Relaxed structures from a DFT study of interstitial O near the interface of amorphous Al2O3 on amorphous InGaZnO4

They can include metastable forms and reference structures, such as a clean host or a free molecule. Learned potentials proposed many of the starting structures, and made any amorphous part.

A periodic cell (Al52Ga20In20O159Zn20, charge -2), relaxed in r2SCAN:
271
Lattice="11 0 0 0 11 0 0 0 25.6374" pbc="T T T"
O 7.625 9.507 0.221
Ga 8.407 3.769 0.284
O 0.292 9.931 0.271
In 2.717 3.983 0.376
Zn 3.499 0.524 0.698
Zn 6.898 0.172 0.777
O 5.822 7.333 0.824
Ga 5.78 5.403 1.141
In 0.043 6.132 1.117
In 3.66 7.576 1.075
O 1.457 7.724 1.127
In 9.429 9.067 1.07
O 5.819 3.196 1.22
O 9.093 5.32 1.16
O 3.918 5.444 1.258
O 3.069 2.236 1.591
O 9.135 2.663 1.609
Zn 0.056 2.914 1.592
O 3.379 9.816 1.642
O 0.437 0.98 1.741
Zn 1.498 9.637 1.855
O 1.001 4.485 2.154
O 5.884 0.262 2.474
O 8.847 10.566 2.544
Ga 5.892 2.104 2.618
O 9.693 7.554 2.558
O 6.466 5.548 2.923
Zn 8.55 5.808 2.981
Ga 10.421 0.319 3.111
O 4.363 7.706 3.121
Ga 2.892 2.042 3.395
Zn 8.922 2.86 3.503
O 0.451 9.732 3.508
In 4.362 9.885 3.523
O 1.125 6.729 3.705
O 7.23 2.088 3.882
O 4.642 2.677 3.892
Ga 1.391 4.878 3.937
Zn 5.049 4.681 4.007
Ga 10.797 7.979 3.976
O 2.964 0.375 4.124
In 7.484 10.915 4.24
O 1.684 3.008 4.341
O 9.402 4.525 4.293
Zn 2.938 7.127 4.287
In 6.111 7.323 4.312
O 10.148 1.446 4.537
O 3.256 5.186 4.546
O 6.111 9.378 4.524
Zn 1.67 10.198 5.002
O 7.993 6.891 5.059
O 3.027 8.847 5.144
Ga 5.737 2.392 5.526
Zn 0.107 2.947 5.604
O 6.201 4.199 5.572
O 8.84 10.105 5.654
O 10.719 8.104 5.773
O 0.874 4.892 5.855
O 6.61 0.875 5.991
In 8.314 4.965 5.99
O 5.099 6.796 6.122
In 2.801 4.011 6.327
O 4.13 2.293 6.555
In 9.88 0.538 6.719
Zn 0.338 6.505 6.724
In 8.754 8.232 6.675
O 0.938 10.714 6.719
In 3.948 8.276 6.946
O 9.698 2.658 7.03
Zn 2.74 0.892 7.066
O 1.484 2.517 7.125
O 4.196 10.369 7.328
Zn 5.656 5.367 7.383
O 9.471 6.242 7.395
O 1.825 7.622 7.588
In 6.404 10.8 7.726
O 7.442 4.446 7.83
O 7.047 8.775 7.827
Ga 0.868 9.225 7.847
O 3.981 4.483 7.996
O 8.437 0.404 8.309
In 8.06 2.561 8.528
Ga 4.371 2.697 8.519
O 10.162 8.905 8.48
O 6.038 1.886 8.607
In 0.255 3.064 8.743
Zn 8.585 5.51 9.034
O 3.304 1.157 9.068
O 4.211 8.297 9.068
O 10.949 1.019 9.178
Ga 3.87 10.192 9.223
O 5.912 6.087 9.273
O 1.958 9.73 9.332
O 9.488 3.819 9.65
Zn 2.269 7.552 9.567
In 6.319 8.12 9.677
O 5.665 10.404 9.857
Zn 1.601 0.541 9.989
O 1.677 3.887 10.005
Ga 9.998 7.908 10.068
O 8.332 7.049 10.216
In 9.4 0.158 10.277
Ga 4.702 5.249 10.345
O 4.514 3.386 10.371
O 0.49 6.906 10.358
Zn 6.021 1.335 10.53
O 7.94 1.699 10.589
O 3.198 6.352 10.76
Ga 2.858 2.991 11.192
O 9.728 9.341 11.235
O 2.155 1.364 11.61
In 1.19 5.309 11.604
In 9.183 2.949 11.704
O 3.406 9.306 11.795
O 5.909 8.433 11.933
O 5.437 5.875 12.022
Zn 7.549 6.324 11.989
Ga 4.236 7.463 11.959
O 10.141 0.962 12.149
O 5.193 1.207 12.233
O 0.025 3.575 12.279
Zn 5.027 10.298 12.328
O 8.145 4.59 12.433
O 2.814 4.181 12.577
Ga 0.83 1.201 12.872
Ga 9.779 8.992 13.058
O 8.297 7.806 13.196
Ga 2.264 9.052 13.251
Zn 4.358 4.864 13.449
O 0.503 8.259 13.367
O 3.246 7.285 13.468
O 0.446 5.599 13.577
Ga 5.982 1.988 13.658
O 7.852 2.147 13.703
Ga 6.67 8.422 13.781
O 1.471 10.704 13.765
O 5.905 3.795 14.022
O 6.262 10.191 14.035
Al 0.051 3.941 14.074
Al 7.767 4.066 14.08
O 0.639 2.235 14.353
O 9.479 10.089 14.521
Al 0.565 6.96 14.606
O 9.42 3.744 14.843
In 9.241 1.209 15.023
O 3.009 9.177 15.047
O 7.49 5.557 15.052
O 5.685 7.557 15.143
O 5.293 1.407 15.3
Al 3.622 7.46 15.298
O 4.126 5.636 15.371
O 10.119 7.304 15.527
Al 1.835 10.406 15.511
O 1.933 6.708 15.649
O 3.003 3.325 15.742
Al 6.146 10.89 15.671
O 0.678 4.21 15.89
Al 5.858 5.571 15.866
Al 2.405 4.995 16.044
Al 9.753 9.025 15.958
Al 1.335 2.45 16.069
Al 8.585 6.502 16.145
O 7.733 0.382 16.295
O 2.149 0.91 16.265
Al 4.512 2.665 16.34
O 8.123 8.326 16.31
O 0.393 9.678 16.322
O 10.537 1.908 16.615
O 5.402 9.639 16.642
Al 9.787 3.677 16.697
O 5.632 4.009 16.816
Al 6.451 8.191 16.887
O 8.172 2.868 17.099
O 9.243 5.311 17.242
O 6.679 6.411 17.266
O 3.877 7.626 17.281
O 2.684 10.092 17.744
O 4.221 1.714 17.769
O 2.344 5.199 17.823
Al 7.68 1.21 17.933
Al 4.176 9.275 17.857
O 1.557 2.565 18.034
Al 6.936 3.75 17.985
Al 0.925 9.566 18.036
Al 2.575 0.97 18.11
Al 2.652 6.848 18.324
O 6.341 0.026 18.496
O 10.387 3.586 18.523
O 1.24 7.876 18.46
Al 10.833 1.804 18.586
O 10.15 9.147 18.561
O 6.604 8.374 18.691
O 0.813 0.203 18.8
O 9.217 0.878 18.804
Al 1.179 4.235 18.815
O 6.576 2.336 18.906
Al 7.157 6.682 19.072
Al 5.178 1.287 19.241
Al 9.394 5.053 19.197
O 7.41 4.815 19.298
O 8.915 6.854 19.292
Al 10.617 7.501 19.301
O 0.193 5.717 19.468
Al 9.445 10.346 19.649
O 4.496 9.306 19.685
O 3.386 0.82 19.835
Al 6.375 9.814 19.805
O 3.408 6.724 19.921
O 0.5 1.963 20.391
O 2.092 4.133 20.386
O 5.932 6.447 20.391
O 7.998 9.987 20.485
Al 0.936 0.241 20.692
Al 4.771 7.763 20.746
O 5.723 0.465 20.838
O 2.002 9.764 20.842
Al 3.688 10.441 20.933
O 9.537 4.662 20.95
O 10.949 7.729 21.013
Al 6.019 4.837 21.097
Al 2.88 5.539 21.137
O 10.376 10.519 21.099
O 5.593 3.122 21.154
Al 1.372 2.954 21.513
Al 10.897 5.868 21.52
O 6.128 8.815 21.515
Al 6.567 1.765 21.77
Al 1.559 8.202 21.777
O 4.297 4.942 21.98
O 1.624 6.342 22.033
O 3.552 8.178 22.03
Al 7.614 9.559 22.146
O 8.188 2.381 22.333
O 1.022 0.531 22.508
O 2.804 2.43 22.486
Al 8.849 4.225 22.503
O 7.157 4.956 22.499
O 0.407 3.906 22.578
Al 4.358 3.277 22.721
O 3.882 10.874 22.722
Al 10.607 10.277 22.859
O 9.816 6.019 22.971
O 9.105 9.077 22.98
O 7.201 0.071 23.092
Al 2.509 0.847 23.285
O 5.557 1.943 23.282
O 0.785 8.932 23.3
Al 5.41 0.056 23.719
Al 4.196 8.126 23.651
Al 8.444 1.353 23.793
Al 9.369 7.485 23.752
Al 6.647 5.86 23.909
O 5.195 6.749 23.917
O 9.973 0.49 24.171
O 9.333 3.761 24.256
Al 0.128 3.939 24.275
O 7.702 7.235 24.295
O 5.426 9.317 24.252
O 4.232 3.498 24.575
O 2.88 8.197 24.791
O 2.149 0.525 24.944
Al 1.088 8.452 25.025
Al 5.701 2.549 25.138
O 7.509 1.954 25.199
O 1.099 5.12 25.163
O 10.353 7.663 25.229
Al 6.547 8.273 25.176
O 0.567 2.566 25.303
O 6.791 4.731 25.281
O 5.204 0.76 25.399
Al 0.431 0.757 25.485

A periodic cell (Al52Ga20In20O159Zn20), relaxed in r2SCAN:
271
Lattice="11 0 0 0 11 0 0 0 25.6374" pbc="T T T"
O 7.618 9.524 0.266
O 0.334 9.941 0.282
Ga 8.335 3.804 0.391
In 2.612 3.956 0.518
Zn 6.955 0.285 0.677
Zn 3.606 0.538 0.705
O 5.744 7.194 0.673
Ga 5.722 5.306 1.142
In 3.616 7.522 1.092
O 1.436 7.733 1.143
In 9.459 9.118 1.106
O 5.87 3.22 1.203
O 9.027 5.363 1.161
In 0.003 6.162 1.183
O 3.869 5.4 1.339
O 3.121 2.204 1.639
O 9.109 2.671 1.639
O 3.402 9.787 1.575
Zn 0.011 2.905 1.673
O 0.449 0.992 1.784
Zn 1.532 9.644 1.872
O 0.977 4.476 2.175
O 5.798 0.288 2.29
Ga 5.843 2.094 2.596
O 9.712 7.557 2.561
O 8.879 10.583 2.562
O 6.441 5.543 2.907
Zn 8.515 5.83 3.026
O 4.377 7.7 3.096
Ga 10.455 0.307 3.166
Ga 2.895 2.013 3.436
O 0.482 9.722 3.522
In 4.382 9.88 3.46
Zn 8.889 2.833 3.555
O 1.137 6.71 3.693
O 7.202 2.022 3.841
O 4.642 2.667 3.907
Zn 5.046 4.678 4.03
Ga 1.389 4.862 3.969
Ga 10.822 7.969 3.986
O 2.978 0.331 4.109
O 1.67 2.984 4.348
O 9.388 4.512 4.285
Zn 2.957 7.107 4.286
In 6.11 7.325 4.314
In 7.525 10.915 4.263
O 6.147 9.391 4.42
O 10.129 1.445 4.564
O 3.249 5.169 4.572
O 8.003 6.876 5.019
Zn 1.71 10.168 5.033
O 3.064 8.82 5.139
Ga 5.728 2.372 5.538
Zn 0.116 2.912 5.639
O 6.215 4.173 5.564
O 8.865 10.093 5.665
O 10.732 8.085 5.777
O 0.861 4.869 5.868
O 6.628 0.87 6.004
In 8.315 4.957 5.991
O 5.113 6.785 6.115
In 2.793 4.005 6.359
O 4.123 2.284 6.567
Zn 0.334 6.486 6.738
In 8.761 8.219 6.672
O 0.946 10.706 6.731
In 9.882 0.508 6.772
In 3.955 8.256 6.957
Zn 2.742 0.875 7.099
O 9.71 2.628 7.067
O 1.487 2.505 7.16
O 4.195 10.353 7.344
Zn 5.663 5.35 7.378
O 9.458 6.232 7.39
O 1.831 7.597 7.585
In 6.398 10.792 7.738
O 7.442 4.427 7.823
O 7.033 8.763 7.793
Ga 0.874 9.201 7.84
O 3.987 4.478 8.017
O 8.43 0.387 8.347
O 10.161 8.885 8.449
In 8.054 2.55 8.536
Ga 4.364 2.683 8.533
O 6.032 1.876 8.609
In 0.241 3.051 8.77
Zn 8.562 5.505 9.032
O 3.308 1.137 9.092
O 4.214 8.272 9.076
Ga 3.868 10.162 9.243
O 10.934 1.02 9.265
O 5.922 6.071 9.264
O 1.952 9.706 9.33
Zn 2.248 7.526 9.564
O 9.471 3.825 9.671
In 6.325 8.109 9.653
O 5.669 10.384 9.868
Zn 1.61 0.509 10.002
O 1.652 3.89 10.029
Ga 9.99 7.899 10.036
O 8.317 7.056 10.2
In 9.367 0.17 10.334
Ga 4.683 5.248 10.313
O 4.502 3.383 10.381
O 0.468 6.885 10.353
Zn 6.002 1.332 10.521
O 7.92 1.712 10.608
O 3.182 6.34 10.757
Ga 2.851 3.003 11.202
O 9.735 9.33 11.211
O 2.129 1.382 11.617
In 1.151 5.293 11.616
In 9.139 2.986 11.71
O 3.402 9.323 11.76
Ga 4.222 7.465 11.931
O 5.906 8.418 11.93
O 5.422 5.871 12.001
Zn 7.508 6.33 11.956
O 5.168 1.202 12.218
O 10.056 0.945 12.284
O 0.001 3.524 12.336
Zn 5.042 10.288 12.282
O 8.151 4.634 12.473
O 2.781 4.185 12.598
Ga 0.804 1.25 12.857
Ga 9.785 8.928 13.011
O 8.291 7.771 13.195
Ga 2.267 9.095 13.227
Zn 4.354 4.871 13.423
O 0.524 8.259 13.354
O 3.247 7.327 13.454
Ga 5.98 1.995 13.613
O 0.349 5.608 13.555
O 7.843 2.181 13.681
Ga 6.667 8.416 13.761
O 1.449 10.736 13.753
O 5.872 3.786 14.018
O 6.27 10.189 14.002
Al 10.954 3.97 14.127
Al 7.705 4.098 14.094
O 0.443 2.182 14.401
O 9.485 10.018 14.464
Al 0.58 6.956 14.58
In 9.37 1.143 14.762
O 9.317 3.785 14.946
O 3.011 9.222 15.037
O 7.41 5.595 15.081
O 5.674 7.638 15.182
O 5.331 1.425 15.283
O 4.127 5.667 15.34
Al 3.618 7.498 15.268
O 10.145 7.27 15.532
Al 1.808 10.425 15.498
O 1.942 6.727 15.63
Al 6.189 10.916 15.607
O 2.987 3.317 15.691
O 0.703 4.245 15.843
Al 5.813 5.656 15.925
Al 9.755 9 15.91
Al 2.432 5.005 15.996
Al 1.258 2.494 16.064
Al 8.612 6.485 16.089
O 7.835 0.341 16.166
O 2.05 0.951 16.243
Al 4.502 2.679 16.275
O 8.14 8.288 16.308
O 0.364 9.683 16.323
O 10.386 1.933 16.641
O 5.476 9.77 16.735
Al 9.575 3.595 16.787
O 5.582 4.042 16.833
Al 6.464 8.253 16.895
O 3.891 7.682 17.243
O 9.053 5.252 17.251
O 7.939 2.807 17.429
O 6.545 6.487 17.369
O 4.191 1.719 17.711
O 2.664 10.156 17.676
Al 7.899 1.076 17.763
O 2.441 5.2 17.783
Al 4.136 9.328 17.796
O 1.502 2.605 18.005
Al 0.921 9.598 18.032
Al 2.509 1.002 18.057
Al 6.765 3.887 18.111
Al 2.686 6.867 18.283
O 10.302 3.572 18.541
O 1.339 7.957 18.507
O 6.458 0.44 18.572
Al 10.827 1.823 18.615
O 10.197 9.147 18.629
Al 1.143 4.301 18.695
O 6.734 8.564 18.688
O 0.83 0.233 18.802
O 9.275 0.827 18.816
O 0.175 5.776 19.072
Al 7.203 6.84 19.086
Al 4.997 1.347 19.249
Al 9.434 5.139 19.161
O 8.949 6.926 19.31
Al 10.694 7.498 19.295
O 5.716 3.016 19.429
O 7.428 4.926 19.355
O 4.525 9.417 19.61
Al 9.474 10.325 19.709
O 3.284 0.889 19.817
Al 6.385 9.984 19.788
O 3.478 6.743 19.883
O 1.956 4.19 20.345
O 0.453 1.953 20.418
O 6 6.563 20.418
O 7.977 10.199 20.543
Al 0.965 0.242 20.701
O 6.503 3.06 20.677
Al 4.8 7.847 20.717
O 5.574 0.568 20.817
O 9.705 4.795 20.931
O 2.057 9.79 20.861
Al 3.722 10.53 20.928
Al 6.252 4.896 20.968
Al 2.978 5.481 21.016
O 0.079 7.594 21.032
O 10.435 10.447 21.132
Al 1.298 2.998 21.498
O 6.109 8.929 21.465
O 4.454 4.617 21.618
Al 0.015 5.867 21.724
Al 1.653 8.21 21.792
Al 6.68 1.626 21.916
O 3.587 8.21 22.021
O 1.797 6.268 22.073
Al 7.58 9.629 22.16
O 8.336 2.36 22.355
Al 8.971 4.237 22.447
O 7.29 4.962 22.43
O 1.035 0.551 22.522
O 2.726 2.528 22.531
O 0.329 3.921 22.625
O 3.881 10.961 22.727
Al 4.194 3.434 22.936
Al 10.633 10.306 22.905
O 6.945 0.101 23.002
O 9.064 9.123 23.015
O 5.659 2.463 23.133
O 9.85 5.996 23.105
Al 2.502 0.909 23.318
O 0.789 8.917 23.304
O 5.075 6.432 23.618
Al 4.172 7.889 23.642
Al 5.332 10.812 23.748
Al 6.643 5.811 23.837
Al 9.326 7.511 23.79
Al 8.809 1.812 23.977
O 10.062 0.57 24.243
O 9.357 3.604 24.309
O 7.632 7.226 24.259
O 5.377 9.118 24.271
Al 0.155 3.963 24.354
O 4.111 3.524 24.702
O 2.853 8.036 24.765
O 2.199 0.549 24.974
Al 5.744 2.657 25.043
Al 1.081 8.426 25.038
O 5.204 0.832 25.199
O 7.53 1.961 25.21
O 6.752 4.646 25.188
O 1.057 5.181 25.211
O 10.307 7.705 25.258
Al 6.595 8.27 25.261
O 0.644 2.603 25.373
Al 0.509 0.767 25.556

A periodic cell (Al52Ga20In20O159Zn20), relaxed in r2SCAN:
271
Lattice="11 0 0 0 11 0 0 0 25.6374" pbc="T T T"
O 7.595 9.476 0.221
O 0.332 9.912 0.29
Ga 8.323 3.863 0.398
In 2.624 3.939 0.502
Zn 6.947 0.244 0.655
Zn 3.597 0.534 0.682
O 5.741 7.191 0.686
Ga 5.72 5.308 1.101
In 3.607 7.51 1.069
O 1.423 7.713 1.144
In 9.433 9.103 1.07
O 5.889 3.233 1.173
O 8.977 5.417 1.193
In 10.98 6.161 1.217
O 3.867 5.386 1.317
O 3.124 2.196 1.643
O 9.116 2.711 1.62
O 3.381 9.798 1.58
Zn 0.022 2.9 1.66
O 0.443 0.989 1.771
Zn 1.512 9.608 1.88
O 0.956 4.476 2.2
O 5.835 0.287 2.324
O 8.836 10.615 2.474
Ga 5.829 2.115 2.571
O 9.681 7.592 2.572
O 6.405 5.543 2.894
Ga 10.41 0.302 3.116
Zn 8.477 5.87 3.054
O 4.31 7.69 3.089
Ga 2.867 2.022 3.439
Zn 8.872 2.878 3.527
O 0.448 9.74 3.527
In 4.315 9.87 3.472
O 1.063 6.718 3.722
O 7.19 2.067 3.818
O 4.62 2.675 3.89
Zn 5.002 4.684 3.999
Ga 1.353 4.87 3.99
Ga 10.768 8.005 4.01
O 2.946 0.348 4.13
In 7.415 10.915 4.135
O 9.383 4.534 4.302
Zn 2.89 7.116 4.274
In 6.044 7.308 4.299
O 1.655 2.995 4.373
O 6.072 9.372 4.43
O 10.122 1.464 4.509
O 3.216 5.184 4.578
O 7.951 6.87 4.997
O 2.989 8.829 5.131
Zn 1.661 10.209 5.054
Ga 5.704 2.399 5.518
O 6.182 4.201 5.55
O 8.79 10.056 5.498
Zn 0.11 2.954 5.658
O 10.67 8.12 5.81
O 6.572 0.864 5.932
O 0.851 4.897 5.902
In 8.283 4.959 5.995
O 5.073 6.814 6.128
In 2.784 4.027 6.387
In 9.78 0.541 6.522
O 4.124 2.308 6.588
In 8.676 8.231 6.618
O 0.841 10.741 6.729
Zn 0.283 6.51 6.756
In 3.881 8.273 6.947
O 9.695 2.633 7.029
Zn 2.715 0.918 7.122
O 1.472 2.514 7.177
O 4.132 10.381 7.317
Zn 5.641 5.379 7.381
O 9.399 6.281 7.402
O 1.749 7.655 7.604
In 6.337 10.806 7.67
O 7.411 4.426 7.82
O 7.017 8.791 7.789
Ga 0.798 9.262 7.868
O 3.986 4.497 8.03
O 8.416 0.4 8.157
In 8.062 2.543 8.521
O 6.051 1.866 8.634
Ga 4.389 2.701 8.556
O 10.097 9.017 8.584
In 0.224 3.039 8.799
Zn 8.524 5.502 9.047
O 3.306 1.153 9.12
O 4.18 8.307 9.056
Ga 3.853 10.2 9.225
O 5.906 6.1 9.269
O 1.928 9.74 9.33
O 10.925 1.084 9.482
O 9.423 3.797 9.65
Zn 2.23 7.586 9.575
In 6.291 8.134 9.657
O 5.68 10.377 9.807
O 1.677 3.885 9.996
In 9.328 10.943 10.026
Zn 1.615 0.492 10.098
Ga 9.967 7.892 10.108
O 8.296 7.065 10.219
Ga 4.668 5.27 10.328
O 4.518 3.403 10.379
O 0.461 6.904 10.354
Zn 6.076 1.256 10.545
O 8.025 1.517 10.58
O 3.174 6.389 10.752
Ga 2.857 2.987 11.183
O 9.739 9.354 11.278
In 1.181 5.311 11.585
O 2.144 1.381 11.677
In 9.158 2.851 11.724
O 3.368 9.353 11.794
O 5.878 8.468 11.944
O 5.409 5.914 12.006
Zn 7.497 6.279 11.961
Ga 4.203 7.495 11.953
O 5.181 1.209 12.219
O 10.931 3.668 12.244
O 8.081 4.533 12.374
Zn 4.984 10.312 12.375
O 2.811 4.215 12.524
O 10.081 1.04 12.707
Ga 0.9 1.253 13.011
Ga 9.774 8.931 13.081
O 8.281 7.742 13.198
Ga 2.266 9.111 13.29
Zn 4.323 4.884 13.416
O 0.522 8.271 13.389
O 3.234 7.351 13.482
O 0.563 5.612 13.616
Ga 5.905 2.026 13.66
O 7.76 2.177 13.727
Ga 6.671 8.427 13.755
O 1.498 10.738 13.876
O 5.843 3.828 14.006
Al 0.037 3.994 14.039
Al 7.72 4.058 14.035
O 6.228 10.181 14.044
O 0.946 2.498 14.31
Al 0.623 6.982 14.625
O 9.453 9.933 14.566
In 9.285 1.066 14.755
O 9.405 3.808 14.814
O 7.437 5.578 15.012
O 3.09 9.232 15.077
O 5.709 7.599 15.201
O 5.289 1.438 15.341
O 4.1 5.691 15.321
Al 3.621 7.505 15.3
O 10.177 7.239 15.582
Al 1.913 10.432 15.619
Al 6.161 10.924 15.649
O 1.951 6.777 15.722
O 3.038 3.398 15.799
Al 5.8 5.67 15.806
O 0.638 4.271 16.046
Al 8.618 6.486 16.023
Al 9.794 8.976 16.034
Al 1.367 2.522 16.056
Al 2.423 5.047 16.062
O 7.802 0.311 16.194
O 2.188 0.994 16.282
O 8.152 8.239 16.337
O 0.431 9.665 16.348
O 10.499 1.882 16.439
Al 4.562 2.751 16.369
Al 9.788 3.576 16.641
O 5.715 4.083 16.76
O 5.502 9.746 16.772
Al 6.472 8.201 16.905
O 8.051 2.809 17.212
O 8.901 5.146 17.173
O 6.621 6.368 17.348
O 3.939 7.657 17.265
Al 7.251 4.316 17.614
O 2.695 10.163 17.667
Al 7.879 1.153 17.752
O 2.504 5.207 17.837
Al 4.154 9.306 17.817
O 4.236 1.899 17.863
O 1.504 2.591 18.041
Al 2.577 1.048 18.111
Al 0.952 9.593 18.061
Al 2.712 6.874 18.315
O 10.292 3.526 18.484
O 1.365 7.962 18.54
O 6.456 0.545 18.615
Al 10.853 1.806 18.644
Al 1.133 4.315 18.631
O 10.175 9.109 18.558
O 9.31 0.806 18.714
O 6.693 8.478 18.681
O 0.844 0.218 18.82
O 0.104 5.771 18.837
Al 7.181 6.78 19.129
Al 9.446 5.065 19.182
Al 10.681 7.456 19.247
O 7.461 4.725 19.327
O 8.921 6.847 19.301
Al 5.04 1.518 19.402
O 4.512 9.33 19.601
Al 6.352 9.955 19.735
Al 9.465 10.323 19.654
O 3.271 0.894 19.859
O 3.441 6.742 19.929
O 5.938 6.376 20.34
O 0.438 1.946 20.441
O 5.778 2.825 20.403
O 1.839 4.279 20.359
O 7.966 10.101 20.452
Al 0.967 0.231 20.708
Al 4.83 7.761 20.718
O 5.488 0.318 20.797
Al 6.149 4.605 20.776
O 9.822 4.801 20.912
O 2.05 9.777 20.859
Al 3.736 10.483 20.912
O 0.123 7.517 20.975
Al 2.946 5.491 21.061
O 10.428 10.41 21.089
O 8.162 1.921 21.267
O 6.169 8.77 21.449
Al 1.264 3.027 21.496
Al 6.452 1.577 21.715
O 4.371 4.628 21.674
Al 0.09 5.851 21.773
Al 1.667 8.205 21.774
O 3.607 8.235 22.006
Al 7.565 9.629 22.102
O 1.826 6.308 22.165
O 7.236 4.854 22.295
Al 9 4.397 22.423
O 0.995 0.509 22.534
O 2.687 2.497 22.514
O 8.744 2.534 22.453
O 0.388 4 22.67
O 3.866 10.955 22.738
O 6.9 0.09 22.943
Al 4.169 3.387 22.912
Al 10.611 10.277 22.875
O 9.045 9.132 22.995
O 5.687 2.46 23.087
O 9.8 6.012 23.063
Al 2.475 0.879 23.303
O 0.758 8.881 23.284
O 5.047 6.434 23.647
Al 4.149 7.891 23.629
Al 6.604 5.757 23.705
Al 5.33 10.797 23.743
Al 9.289 7.526 23.771
Al 8.886 1.825 24.088
O 7.599 7.173 24.187
O 10.073 0.536 24.288
O 5.35 9.107 24.273
O 9.385 3.638 24.397
Al 0.176 3.955 24.388
O 4.108 3.467 24.682
O 2.833 8.038 24.761
O 2.196 0.518 24.965
Al 5.769 2.647 25.005
Al 1.062 8.404 25.025
O 6.742 4.628 25.114
O 5.215 0.822 25.202
O 7.532 1.935 25.201
O 10.282 7.685 25.239
Al 6.572 8.216 25.206
O 1.048 5.183 25.253
O 0.681 2.583 25.37
Al 0.519 0.735 25.556
